Relaxed structures from a DFT study of N at the coincidence interface of Ir(111) with bcc Ta(110)

They can include metastable forms and reference structures, such as a clean host or a free molecule. Learned potentials proposed many of the starting structures, and made any amorphous part.

A periodic cell (Ir72NTa40), relaxed in r2SCAN with the first 22 atoms held:
113
Lattice="-4.078 7.0634 0 -6.7967 -7.0634 0 -0.947 -0.6161 22.7645" pbc="T T T"
Ta -8.378 -6.227 19.543
Ta -6.576 -2.019 19.515
Ta -7.019 0.836 19.543
Ta -5.216 5.044 19.515
Ta -5.884 -4.932 19.557
Ta -8.95 -3.5 19.553
Ta -9.434 -0.747 19.55
Ta -3.997 -0.747 19.55
Ta -4.524 2.131 19.557
Ta -7.591 3.563 19.553
Ir -7.077 -4.745 21.827
Ir -8.327 -2.372 21.829
Ir -5.56 -2.445 21.777
Ir -2.89 -2.372 21.829
Ir -2.92 2.25 21.818
Ir -8.357 2.25 21.818
Ir -5.717 2.318 21.827
Ir -4.201 4.618 21.777
Ir -7.022 -0.145 21.869
Ir -1.585 -0.145 21.869
Ir -9.772 0.006 21.919
Ir -4.335 0.006 21.919
Ir -7.439 -4.966 1.335
Ir -8.764 -2.612 1.33
Ir -6.058 -2.579 1.305
Ir -3.326 -2.611 1.333
Ir -10.143 -0.255 1.329
Ir -4.704 -0.254 1.334
Ir -7.457 -0.215 1.346
Ir -6.077 2.099 1.338
Ir -4.699 4.485 1.31
Ir -2.018 -0.217 1.351
Ir -8.812 2.15 1.35
Ir -3.375 2.152 1.354
Ir -6.081 -5.736 3.541
Ir -7.427 -3.378 3.539
Ir -4.714 -3.364 3.539
Ir -8.796 -1.029 3.53
Ir -6.082 -1.025 3.533
Ir -3.358 -1.027 3.543
Ir -7.445 1.333 3.546
Ir -4.719 1.329 3.543
Ir -2.002 1.335 3.543
Ir -6.064 3.685 3.54
Ir -3.352 3.699 3.548
Ir -4.716 6.043 3.54
Ir -6.073 -4.169 5.746
Ir -7.442 -1.811 5.748
Ir -4.721 -1.801 5.739
Ir -8.806 0.53 5.745
Ir -6.09 0.546 5.746
Ir -7.432 2.903 5.746
Ir -4.709 2.895 5.748
Ir -8.792 -4.164 5.758
Ir -10.158 -1.805 5.757
Ir -1.993 -1.809 5.75
Ir -3.36 0.534 5.753
Ir -0.654 0.547 5.761
Ir -6.074 -2.603 7.917
Ir -3.38 -2.565 7.934
Ir -8.778 2.073 7.936
Ir -6.075 2.12 7.942
Ir -3.334 2.082 7.95
Ir -4.697 4.452 7.949
Ir -7.427 -4.93 7.977
Ir -8.815 -2.585 7.981
Ir -7.464 -0.255 7.974
Ir -2.011 -0.253 7.993
Ir -10.185 -0.219 7.967
Ir -4.751 -0.229 7.952
Ir -4.711 -3.426 10.057
Ir -6.091 3.729 10.096
Ir -7.421 -3.296 10.219
Ir -6.121 -1.051 10.212
Ir -4.724 1.344 10.227
Ir -1.928 1.3 10.239
Ir -3.356 3.603 10.191
Ir -6.079 -5.699 10.29
Ir -8.899 -1.018 10.252
Ir -3.441 -1.005 10.288
Ir -7.383 1.302 10.254
Ir -4.78 5.975 10.29
Ta -5.243 -2.62 12.429
Ta -5.763 2.737 12.445
Ta -7.472 -4.27 12.545
Ta -2.464 -1.569 12.54
Ta -10.926 0.089 12.528
Ta -5.49 0.061 12.532
Ta -3.082 1.435 12.522
Ta -8.503 1.692 12.509
Ta -7.91 -1.324 12.556
Ta -3.56 4.422 12.554
N -7.542 3.604 12.892
Ta -5.957 -4.882 14.913
Ta -8.913 -3.473 14.895
Ta -6.49 -2.051 14.912
Ta -4.015 -0.654 14.919
Ta -9.447 -0.626 14.902
Ta -1.577 0.748 14.89
Ta -7.001 0.768 14.917
Ta -4.521 2.154 14.917
Ta -7.548 3.586 14.916
Ta -5.059 4.991 14.926
Ta -7.414 -4.182 17.212
Ta -5.017 -2.759 17.225
Ta -2.541 -1.371 17.201
Ta -7.985 -1.344 17.2
Ta -5.513 0.047 17.241
Ta -10.952 0.05 17.224
Ta -8.511 1.485 17.21
Ta -3.065 1.459 17.207
Ta -6.028 2.853 17.241
Ta -3.629 4.282 17.203

A periodic cell (Ir72NTa40), relaxed in r2SCAN with the first 22 atoms held:
113
Lattice="-4.078 7.0634 0 -6.7967 -7.0634 0 -0.947 -0.6161 22.7645" pbc="T T T"
Ta -8.378 -6.227 19.543
Ta -6.576 -2.019 19.515
Ta -7.019 0.836 19.543
Ta -5.216 5.044 19.515
Ta -5.884 -4.932 19.557
Ta -8.95 -3.5 19.553
Ta -9.434 -0.747 19.55
Ta -3.997 -0.747 19.55
Ta -4.524 2.131 19.557
Ta -7.591 3.563 19.553
Ir -7.077 -4.745 21.827
Ir -8.327 -2.372 21.829
Ir -5.56 -2.445 21.777
Ir -2.89 -2.372 21.829
Ir -2.92 2.25 21.818
Ir -8.357 2.25 21.818
Ir -5.717 2.318 21.827
Ir -4.201 4.618 21.777
Ir -7.022 -0.145 21.869
Ir -1.585 -0.145 21.869
Ir -9.772 0.006 21.919
Ir -4.335 0.006 21.919
Ir -7.442 -4.96 1.335
Ir -8.769 -2.604 1.326
Ir -6.063 -2.573 1.308
Ir -3.331 -2.604 1.333
Ir -10.146 -0.248 1.334
Ir -4.709 -0.249 1.335
Ir -2.024 -0.212 1.349
Ir -6.083 2.104 1.339
Ir -4.704 4.49 1.306
Ir -7.46 -0.212 1.35
Ir -8.817 2.157 1.353
Ir -3.38 2.156 1.353
Ir -6.089 -5.726 3.54
Ir -7.435 -3.369 3.531
Ir -4.721 -3.353 3.544
Ir -8.803 -1.021 3.541
Ir -6.085 -1.014 3.543
Ir -3.364 -1.02 3.543
Ir -7.449 1.344 3.545
Ir -4.727 1.338 3.543
Ir -2.012 1.345 3.546
Ir -6.071 3.696 3.538
Ir -3.359 3.709 3.538
Ir -4.727 6.05 3.542
Ir -6.085 -4.151 5.742
Ir -8.805 -4.147 5.749
Ir -7.447 -1.799 5.749
Ir -8.813 0.542 5.746
Ir -7.444 2.917 5.746
Ir -4.723 2.908 5.746
Ir -4.728 -1.791 5.757
Ir -2.008 -1.8 5.755
Ir -3.372 0.542 5.753
Ir -6.098 0.558 5.756
Ir -0.662 0.558 5.755
Ir -3.373 5.269 5.753
Ir -8.807 2.107 7.914
Ir -3.356 2.093 7.949
Ir -6.082 2.152 7.944
Ir -7.453 -4.909 7.95
Ir -8.827 -2.563 7.961
Ir -6.079 -2.591 7.952
Ir -3.382 -2.565 7.975
Ir -10.204 -0.213 7.964
Ir -7.47 -0.239 7.974
Ir -4.755 -0.208 7.966
Ir -2.032 -0.24 7.993
Ir -4.715 4.461 7.954
Ir -4.719 -3.437 10.142
Ir -7.448 1.36 10.094
Ir -3.351 3.63 10.144
Ir -6.134 -5.684 10.213
Ir -7.464 -3.267 10.212
Ir -6.142 -1.041 10.21
Ir -1.957 1.321 10.232
Ir -6.087 3.77 10.245
Ir -4.782 6.003 10.235
Ir -8.902 -0.984 10.318
Ir -3.464 -0.997 10.303
Ir -4.764 1.374 10.258
Ta -8.717 1.582 12.435
Ta -7.433 -4.243 12.531
Ta -4.986 -2.751 12.548
Ta -5.158 -0.092 12.496
Ta -10.961 0.057 12.52
Ta -3.065 1.564 12.526
Ta -6.079 2.604 12.506
Ta -3.631 4.392 12.516
Ta -2.397 -1.489 12.559
Ta -7.789 -1.294 12.558
N -6.979 0.662 12.908
Ta -5.93 -4.9 14.907
Ta -8.907 -3.458 14.857
Ta -6.423 -2.105 14.934
Ta -9.467 -0.657 14.913
Ta -3.947 -0.697 14.948
Ta -6.996 0.744 14.94
Ta -1.57 0.759 14.896
Ta -4.516 2.15 14.914
Ta -7.537 3.558 14.886
Ta -5.079 4.966 14.896
Ta -7.414 -4.189 17.202
Ta -4.981 -2.786 17.211
Ta -2.517 -1.373 17.201
Ta -7.971 -1.348 17.202
Ta -10.947 0.054 17.232
Ta -8.529 1.47 17.237
Ta -3.059 1.453 17.214
Ta -6.044 2.847 17.211
Ta -3.625 4.283 17.18
Ta -5.482 0.03 17.267

A periodic cell (Ir72NTa40), relaxed in r2SCAN with the first 22 atoms held:
113
Lattice="-4.078 7.0634 0 -6.7967 -7.0634 0 -0.947 -0.6161 22.7645" pbc="T T T"
Ta -8.378 -6.227 19.543
Ta -6.576 -2.019 19.515
Ta -7.019 0.836 19.543
Ta -5.216 5.044 19.515
Ta -5.884 -4.932 19.557
Ta -8.95 -3.5 19.553
Ta -9.434 -0.747 19.55
Ta -3.997 -0.747 19.55
Ta -4.524 2.131 19.557
Ta -7.591 3.563 19.553
Ir -7.077 -4.745 21.827
Ir -8.327 -2.372 21.829
Ir -5.56 -2.445 21.777
Ir -2.89 -2.372 21.829
Ir -2.92 2.25 21.818
Ir -8.357 2.25 21.818
Ir -5.717 2.318 21.827
Ir -4.201 4.618 21.777
Ir -7.022 -0.145 21.869
Ir -1.585 -0.145 21.869
Ir -9.772 0.006 21.919
Ir -4.335 0.006 21.919
Ir -7.423 -4.97 1.333
Ir -8.751 -2.616 1.332
Ir -6.046 -2.584 1.309
Ir -3.314 -2.616 1.331
Ir -10.13 -0.261 1.332
Ir -4.694 -0.261 1.332
Ir -2.009 -0.225 1.347
Ir -6.066 2.093 1.336
Ir -3.361 2.149 1.349
Ir -4.688 4.48 1.307
Ir -7.444 -0.222 1.35
Ir -8.798 2.147 1.354
Ir -6.06 -5.745 3.538
Ir -7.401 -3.391 3.541
Ir -4.689 -3.373 3.543
Ir -8.773 -1.04 3.539
Ir -6.056 -1.03 3.541
Ir -3.335 -1.036 3.542
Ir -7.419 1.328 3.544
Ir -4.695 1.322 3.536
Ir -1.986 1.323 3.531
Ir -6.043 3.676 3.542
Ir -3.333 3.688 3.545
Ir -4.699 6.033 3.541
Ir -7.419 -6.53 5.748
Ir -8.764 -4.177 5.745
Ir -10.128 -1.817 5.749
Ir -7.4 -1.827 5.749
Ir -8.769 0.519 5.746
Ir -6.059 0.537 5.749
Ir -3.333 0.523 5.747
Ir -4.689 2.885 5.749
Ir -6.04 -4.183 5.75
Ir -4.686 -1.817 5.753
Ir -1.968 -1.822 5.759
Ir -7.406 2.89 5.757
Ir -8.768 -2.622 7.939
Ir -6.007 -2.639 7.945
Ir -8.745 2.063 7.947
Ir -3.317 2.074 7.936
Ir -4.66 4.431 7.949
Ir -7.409 -4.956 7.956
Ir -3.329 -2.598 7.972
Ir -7.399 -0.26 7.958
Ir -1.987 -0.262 7.988
Ir -10.154 -0.234 7.952
Ir -4.704 -0.228 7.951
Ir -6.043 2.117 7.972
Ir -8.789 -1.074 10.08
Ir -6.046 -5.749 10.228
Ir -4.629 -3.489 10.172
Ir -7.38 -3.334 10.167
Ir -6.057 -1.094 10.212
Ir -4.693 1.342 10.239
Ir -3.282 3.591 10.207
Ir -6.025 3.746 10.196
Ir -4.687 5.987 10.227
Ir -3.41 -1.028 10.251
Ir -7.344 1.255 10.329
Ir -1.891 1.279 10.284
Ta -7.726 -1.435 12.442
Ta -7.209 -6.822 12.502
Ta -5.004 -2.699 12.526
Ta -5.485 0.098 12.52
Ta -8.661 1.41 12.535
Ta -3.173 1.591 12.524
Ta -6.098 2.792 12.526
Ta -3.628 4.572 12.509
Ta -7.473 -4.16 12.558
Ta -2.504 -1.456 12.557
N -9.484 -0.571 12.905
Ta -5.981 -4.849 14.931
Ta -8.957 -3.44 14.894
Ta -6.474 -2.05 14.903
Ta -9.488 -0.618 14.938
Ta -4.039 -0.64 14.903
Ta -7.011 0.784 14.911
Ta -1.663 0.815 14.943
Ta -4.598 2.205 14.89
Ta -7.589 3.583 14.863
Ta -5.17 5.022 14.924
Ta -7.436 -4.175 17.222
Ta -5.003 -2.772 17.189
Ta -7.972 -1.354 17.227
Ta -2.565 -1.337 17.207
Ta -5.53 0.046 17.232
Ta -8.528 1.466 17.212
Ta -3.109 1.487 17.209
Ta -6.071 2.881 17.195
Ta -3.653 4.32 17.197
Ta -10.993 0.073 17.267

A periodic cell (Ir71NTa40), relaxed in r2SCAN with the first 22 atoms held:
112
Lattice="-4.078 7.0634 0 -6.7967 -7.0634 0 -0.947 -0.6161 22.7645" pbc="T T T"
Ta -8.378 -6.227 19.543
Ta -6.576 -2.019 19.515
Ta -7.019 0.836 19.543
Ta -5.216 5.044 19.515
Ta -5.884 -4.932 19.557
Ta -8.95 -3.5 19.553
Ta -9.434 -0.747 19.55
Ta -3.997 -0.747 19.55
Ta -4.524 2.131 19.557
Ta -7.591 3.563 19.553
Ir -7.077 -4.745 21.827
Ir -8.327 -2.372 21.829
Ir -5.56 -2.445 21.777
Ir -2.89 -2.372 21.829
Ir -2.92 2.25 21.818
Ir -8.357 2.25 21.818
Ir -5.717 2.318 21.827
Ir -4.201 4.618 21.777
Ir -7.022 -0.145 21.869
Ir -1.585 -0.145 21.869
Ir -9.772 0.006 21.919
Ir -4.335 0.006 21.919
Ir -7.442 -4.955 1.345
Ir -8.767 -2.6 1.338
Ir -6.062 -2.571 1.315
Ir -3.331 -2.598 1.344
Ir -10.146 -0.245 1.341
Ir -4.709 -0.243 1.346
Ir -6.081 2.109 1.347
Ir -4.704 4.496 1.316
Ir -7.459 -0.208 1.359
Ir -2.024 -0.208 1.36
Ir -8.815 2.161 1.361
Ir -3.379 2.159 1.363
Ir -6.072 3.702 3.548
Ir -6.087 -5.72 3.556
Ir -7.431 -3.361 3.55
Ir -4.719 -3.352 3.551
Ir -8.803 -1.013 3.551
Ir -6.096 -1.007 3.565
Ir -3.36 -1.007 3.578
Ir -4.726 1.343 3.553
Ir -7.447 1.353 3.561
Ir -2.011 1.355 3.558
Ir -3.359 3.716 3.562
Ir -4.725 6.058 3.552
Ir -8.803 -4.136 5.781
Ir -6.082 -4.145 5.769
Ir -10.167 -1.781 5.774
Ir -7.449 -1.79 5.78
Ir -4.729 -1.791 5.761
Ir -2.006 -1.791 5.774
Ir -8.807 0.552 5.769
Ir -6.089 0.567 5.774
Ir -3.375 0.565 5.779
Ir -0.661 0.569 5.777
Ir -7.441 2.928 5.772
Ir -4.715 2.923 5.764
Ir -7.459 -4.886 7.99
Ir -8.84 -2.557 8.011
Ir -6.069 -2.581 7.971
Ir -3.378 -2.549 7.993
Ir -10.191 -0.21 7.988
Ir -7.464 -0.222 8.014
Ir -4.756 -0.185 7.989
Ir -2.033 -0.215 7.999
Ir -8.785 2.106 7.964
Ir -6.066 2.165 7.962
Ir -3.349 2.156 8.009
Ir -4.705 4.473 7.981
Ir -4.712 -3.422 10.168
Ir -7.486 -3.285 10.195
Ir -4.72 1.323 10.214
Ir -1.921 1.312 10.235
Ir -6.111 3.818 10.185
Ir -4.766 6.042 10.188
Ir -6.106 -5.659 10.277
Ir -6.149 -1.055 10.254
Ir -8.918 -0.997 10.287
Ir -3.462 -0.981 10.324
Ir -7.404 1.335 10.267
N -4.383 2.926 11.332
Ta -3.455 4.397 12.201
Ta -7.413 -4.285 12.514
Ta -7.783 -1.396 12.54
Ta -10.93 0.041 12.505
Ta -3.105 1.442 12.507
Ta -8.582 1.474 12.535
Ta -4.952 -2.737 12.561
Ta -2.39 -1.469 12.551
Ta -5.446 -0.01 12.57
Ta -6.03 2.73 12.565
Ta -8.938 -3.504 14.793
Ta -5.037 4.934 14.819
Ta -5.925 -4.932 14.892
Ta -6.459 -2.115 14.902
Ta -9.428 -0.686 14.86
Ta -3.983 -0.704 14.911
Ta -7.015 0.729 14.898
Ta -1.571 0.719 14.868
Ta -4.549 2.108 14.917
Ta -7.548 3.549 14.889
Ta -7.418 -4.214 17.183
Ta -4.993 -2.796 17.192
Ta -7.983 -1.379 17.18
Ta -2.524 -1.383 17.18
Ta -10.948 0.023 17.201
Ta -5.51 0.021 17.234
Ta -8.515 1.448 17.199
Ta -3.063 1.444 17.193
Ta -6.049 2.851 17.2
Ta -3.631 4.267 17.157

A slab (Ir72NTa40), relaxed in r2SCAN with the first 22 atoms held:
113
Lattice="-4.078 7.0634 0 -6.7967 -7.0634 0 0 0 33.3" pbc="T T F"
Ta -5.884 -4.932 13.444
Ta -3.513 -3.5 13.44
Ta -6.576 -2.019 13.402
Ta -9.434 -0.747 13.437
Ta -3.997 -0.747 13.437
Ta -7.019 0.836 13.43
Ta -1.581 0.836 13.43
Ta -4.524 2.131 13.444
Ta -2.153 3.563 13.44
Ta -5.216 5.044 13.402
Ir -7.077 -4.745 15.714
Ir -8.327 -2.372 15.716
Ir -5.56 -2.445 15.664
Ir -2.89 -2.372 15.716
Ir -2.92 2.25 15.705
Ir -8.357 2.25 15.705
Ir -5.717 2.318 15.714
Ir -4.201 4.618 15.664
Ir -7.022 -0.145 15.756
Ir -1.585 -0.145 15.756
Ir -9.772 0.006 15.806
Ir -4.335 0.006 15.806
N -3.496 -3.489 6.237
Ta -5.308 -2.644 6.44
Ta -0.097 0.043 6.434
Ta -5.762 2.732 6.444
Ta -7.511 -4.241 6.488
Ta -2.567 -1.485 6.53
Ta -8.032 -1.329 6.467
Ta -5.533 0.044 6.468
Ta -3.035 1.416 6.469
Ta -8.502 1.57 6.531
Ta -3.555 4.325 6.485
Ta -3.496 -3.489 8.691
Ta -4.047 -0.682 8.75
Ta -9.489 -0.629 8.73
Ta -1.576 0.715 8.733
Ta -5.107 4.959 8.748
Ta -5.962 -4.875 8.751
Ta -6.557 -2.039 8.814
Ta -7.017 0.769 8.752
Ta -4.51 2.123 8.816
Ta -2.136 3.574 8.778
Ta -7.412 -4.197 11.089
Ta -4.997 -2.781 11.068
Ta -7.999 -1.355 11.083
Ta -2.557 -1.388 11.065
Ta -5.527 0.04 11.108
Ta -0.09 0.04 11.1
Ta -3.075 1.45 11.091
Ta -8.518 1.482 11.074
Ta -6.066 2.866 11.082
Ta -3.651 4.283 11.073
Ir -5.675 -5.525 18.011
Ir -7 -3.191 17.967
Ir -4.269 -3.22 17.991
Ir -5.647 -0.862 17.995
Ir -8.398 -0.828 18.01
Ir -2.961 -0.829 18.01
Ir -7.021 1.488 17.994
Ir -4.316 1.539 18.012
Ir -1.584 1.487 17.994
Ir -2.909 3.843 17.992
Ir -5.641 3.872 17.967
Ir -4.288 6.201 17.995
Ir -7.017 -6.34 20.205
Ir -8.363 -3.983 20.204
Ir -5.649 -3.973 20.206
Ir -9.733 -1.636 20.206
Ir -7.016 -1.631 20.208
Ir -4.295 -1.637 20.206
Ir -1.578 -1.63 20.208
Ir -8.379 0.728 20.206
Ir -5.658 0.723 20.205
Ir -2.942 0.728 20.206
Ir -7.003 3.08 20.204
Ir -4.29 3.091 20.206
Ir -7.013 -4.767 22.427
Ir -8.371 -2.414 22.435
Ir -5.651 -2.414 22.432
Ir -2.934 -2.414 22.435
Ir -9.729 -0.059 22.431
Ir -7.011 -0.058 22.432
Ir -4.292 -0.059 22.431
Ir -1.574 -0.058 22.433
Ir -8.369 2.296 22.431
Ir -5.654 2.297 22.427
Ir -2.932 2.296 22.431
Ir -4.292 4.649 22.432
Ir -5.652 -5.552 24.639
Ir -7.01 -3.198 24.64
Ir -4.292 -3.198 24.642
Ir -8.372 -0.844 24.64
Ir -5.652 -0.844 24.641
Ir -2.935 -0.844 24.641
Ir -7.011 1.51 24.638
Ir -4.293 1.511 24.639
Ir -1.574 1.51 24.639
Ir -5.651 3.865 24.64
Ir -2.932 3.865 24.642
Ir -4.293 6.219 24.641
Ir -7.013 -6.334 26.811
Ir -8.372 -3.983 26.812
Ir -5.654 -3.982 26.811
Ir -9.732 -1.626 26.811
Ir -7.013 -1.628 26.811
Ir -4.295 -1.626 26.811
Ir -1.576 -1.628 26.811
Ir -8.37 0.726 26.811
Ir -5.654 0.729 26.811
Ir -2.933 0.726 26.811
Ir -7.013 3.081 26.812
Ir -4.294 3.082 26.811

A slab (Ir72NTa40), relaxed in r2SCAN with the first 22 atoms held:
113
Lattice="-4.078 7.0634 0 -6.7967 -7.0634 0 0 0 33.3" pbc="T T F"
Ta -5.884 -4.932 13.444
Ta -3.513 -3.5 13.44
Ta -6.576 -2.019 13.402
Ta -9.434 -0.747 13.437
Ta -3.997 -0.747 13.437
Ta -7.019 0.836 13.43
Ta -1.581 0.836 13.43
Ta -4.524 2.131 13.444
Ta -2.153 3.563 13.44
Ta -5.216 5.044 13.402
Ir -7.077 -4.745 15.714
Ir -8.327 -2.372 15.716
Ir -5.56 -2.445 15.664
Ir -2.89 -2.372 15.716
Ir -2.92 2.25 15.705
Ir -8.357 2.25 15.705
Ir -5.717 2.318 15.714
Ir -4.201 4.618 15.664
Ir -7.022 -0.145 15.756
Ir -1.585 -0.145 15.756
Ir -9.772 0.006 15.806
Ir -4.335 0.006 15.806
N -5.637 -4.219 5.488
Ta -7.406 -4.204 6.425
Ta -4.926 -2.57 6.372
Ta -8.553 1.521 6.43
Ta -7.961 -1.362 6.513
Ta -2.445 -1.3 6.481
Ta -0.085 -0.027 6.528
Ta -5.593 0.196 6.471
Ta -3.114 1.448 6.487
Ta -6.051 2.954 6.517
Ta -3.581 4.252 6.508
Ta -3.513 -3.465 8.715
Ta -6.474 -2.065 8.729
Ta -4.044 -0.642 8.717
Ta -5.943 -4.893 8.79
Ta -9.467 -0.668 8.763
Ta -1.589 0.75 8.752
Ta -7.031 0.77 8.762
Ta -4.58 2.171 8.772
Ta -2.132 3.576 8.763
Ta -5.109 4.986 8.764
Ta -5.006 -2.772 11.048
Ta -7.417 -4.206 11.082
Ta -7.982 -1.367 11.076
Ta -2.556 -1.366 11.079
Ta -5.528 0.047 11.095
Ta -0.088 0.033 11.11
Ta -8.52 1.464 11.088
Ta -3.083 1.463 11.093
Ta -6.068 2.869 11.081
Ta -3.645 4.278 11.079
Ir -5.675 -5.524 18.011
Ir -7 -3.191 17.967
Ir -4.269 -3.22 17.991
Ir -5.647 -0.862 17.995
Ir -8.398 -0.829 18.01
Ir -2.961 -0.828 18.009
Ir -7.021 1.487 17.994
Ir -4.316 1.539 18.011
Ir -1.584 1.488 17.994
Ir -2.91 3.844 17.991
Ir -5.64 3.873 17.967
Ir -4.288 6.202 17.995
Ir -7.017 -6.34 20.205
Ir -8.362 -3.983 20.204
Ir -5.649 -3.973 20.206
Ir -9.732 -1.636 20.206
Ir -7.015 -1.63 20.208
Ir -4.295 -1.636 20.206
Ir -1.578 -1.63 20.208
Ir -8.379 0.728 20.206
Ir -5.657 0.724 20.205
Ir -2.942 0.728 20.206
Ir -7.003 3.08 20.204
Ir -4.29 3.091 20.206
Ir -7.012 -4.766 22.427
Ir -8.371 -2.414 22.435
Ir -5.651 -2.414 22.432
Ir -2.933 -2.414 22.435
Ir -9.729 -0.058 22.431
Ir -7.011 -0.057 22.433
Ir -4.292 -0.058 22.431
Ir -1.573 -0.057 22.432
Ir -8.369 2.296 22.431
Ir -5.653 2.297 22.427
Ir -2.931 2.296 22.431
Ir -4.291 4.649 22.432
Ir -5.652 -5.552 24.639
Ir -7.01 -3.198 24.64
Ir -4.291 -3.198 24.642
Ir -8.372 -0.844 24.641
Ir -5.652 -0.844 24.641
Ir -2.934 -0.843 24.641
Ir -7.011 1.511 24.638
Ir -4.292 1.512 24.639
Ir -1.573 1.511 24.638
Ir -5.651 3.865 24.64
Ir -2.932 3.865 24.642
Ir -4.292 6.22 24.641
Ir -7.012 -6.334 26.811
Ir -8.372 -3.982 26.812
Ir -5.653 -3.981 26.811
Ir -9.732 -1.626 26.812
Ir -7.013 -1.628 26.811
Ir -4.295 -1.626 26.812
Ir -1.576 -1.628 26.811
Ir -8.369 0.727 26.811
Ir -5.653 0.73 26.811
Ir -2.932 0.727 26.811
Ir -7.012 3.081 26.812
Ir -4.294 3.082 26.811

A slab (Ir72NTa40), relaxed in r2SCAN with the first 22 atoms held:
113
Lattice="-4.078 7.0634 0 -6.7967 -7.0634 0 0 0 33.3" pbc="T T F"
Ta -5.884 -4.932 13.444
Ta -3.513 -3.5 13.44
Ta -6.576 -2.019 13.402
Ta -9.434 -0.747 13.437
Ta -3.997 -0.747 13.437
Ta -7.019 0.836 13.43
Ta -1.581 0.836 13.43
Ta -4.524 2.131 13.444
Ta -2.153 3.563 13.44
Ta -5.216 5.044 13.402
Ir -7.077 -4.745 15.714
Ir -8.327 -2.372 15.716
Ir -5.56 -2.445 15.664
Ir -2.89 -2.372 15.716
Ir -2.92 2.25 15.705
Ir -8.357 2.25 15.705
Ir -5.717 2.318 15.714
Ir -4.201 4.618 15.664
Ir -7.022 -0.145 15.756
Ir -1.585 -0.145 15.756
Ir -9.772 0.006 15.806
Ir -4.335 0.006 15.806
Ta -7.439 -4.192 6.504
Ta -4.983 -2.781 6.501
Ta -7.978 -1.367 6.507
Ta -2.541 -1.367 6.506
Ta -5.534 0.044 6.504
Ta -0.096 0.044 6.504
Ta -8.524 1.455 6.51
Ta -3.087 1.454 6.51
Ta -6.079 2.87 6.504
Ta -3.624 4.283 6.502
Ta -3.495 -3.487 8.745
Ta -2.135 3.576 8.745
Ta -5.938 -4.898 8.756
Ta -6.485 -2.076 8.753
Ta -9.478 -0.66 8.753
Ta -4.039 -0.66 8.752
Ta -7.023 0.751 8.756
Ta -1.585 0.751 8.755
Ta -4.579 2.165 8.756
Ta -5.127 4.987 8.752
Ta -7.416 -4.2 11.082
Ta -5.002 -2.777 11.067
Ta -7.987 -1.365 11.079
Ta -2.549 -1.365 11.079
Ta -5.526 0.041 11.102
Ta -0.089 0.04 11.103
Ta -8.523 1.461 11.088
Ta -3.086 1.461 11.087
Ta -6.058 2.863 11.082
Ta -3.643 4.287 11.066
Ir -5.674 -5.525 18.012
Ir -6.999 -3.19 17.964
Ir -4.27 -3.221 17.986
Ir -5.646 -0.86 17.997
Ir -8.398 -0.828 18.009
Ir -2.961 -0.826 18.012
Ir -7.018 1.488 17.995
Ir -4.316 1.539 18.012
Ir -1.584 1.488 17.995
Ir -2.907 3.844 17.989
Ir -5.641 3.871 17.971
Ir -4.287 6.201 17.992
Ir -7.016 -6.341 20.203
Ir -8.361 -3.982 20.203
Ir -5.648 -3.972 20.205
Ir -9.732 -1.636 20.204
Ir -7.015 -1.631 20.207
Ir -4.295 -1.637 20.206
Ir -1.577 -1.631 20.204
Ir -8.382 0.727 20.206
Ir -5.657 0.722 20.208
Ir -2.938 0.727 20.207
Ir -7.004 3.081 20.205
Ir -4.288 3.094 20.208
Ir -7.013 -4.765 22.426
Ir -8.369 -2.417 22.433
Ir -5.65 -2.414 22.434
Ir -2.935 -2.414 22.432
Ir -9.723 -0.055 22.427
Ir -7.009 -0.059 22.433
Ir -4.293 -0.059 22.435
Ir -1.578 -0.053 22.428
Ir -8.366 2.297 22.43
Ir -5.655 2.294 22.434
Ir -2.928 2.295 22.43
Ir -4.291 4.641 22.429
Ir -5.657 -5.564 24.646
Ir -7.014 -3.2 24.635
Ir -4.29 -3.196 24.634
Ir -5.653 -0.85 24.641
Ir -8.386 -0.844 24.645
Ir -2.917 -0.844 24.644
Ir -7.011 1.512 24.63
Ir -4.292 1.51 24.618
Ir -1.567 1.498 24.648
Ir -5.642 3.882 24.647
Ir -4.29 6.221 24.59
Ir -2.939 3.877 24.651
Ir -8.373 -3.987 26.825
Ir -5.648 -3.983 26.814
Ir -7.013 -1.626 26.812
Ir -4.294 -1.633 26.809
Ir -5.654 0.719 26.806
Ir -8.32 0.755 26.8
Ir -2.978 0.75 26.801
Ir -4.298 3.025 26.8
Ir -7.019 3.087 26.813
Ir -7.007 -6.27 26.885
Ir -9.675 -1.66 26.885
Ir -1.631 -1.659 26.886
N -4.293 6.22 27.933
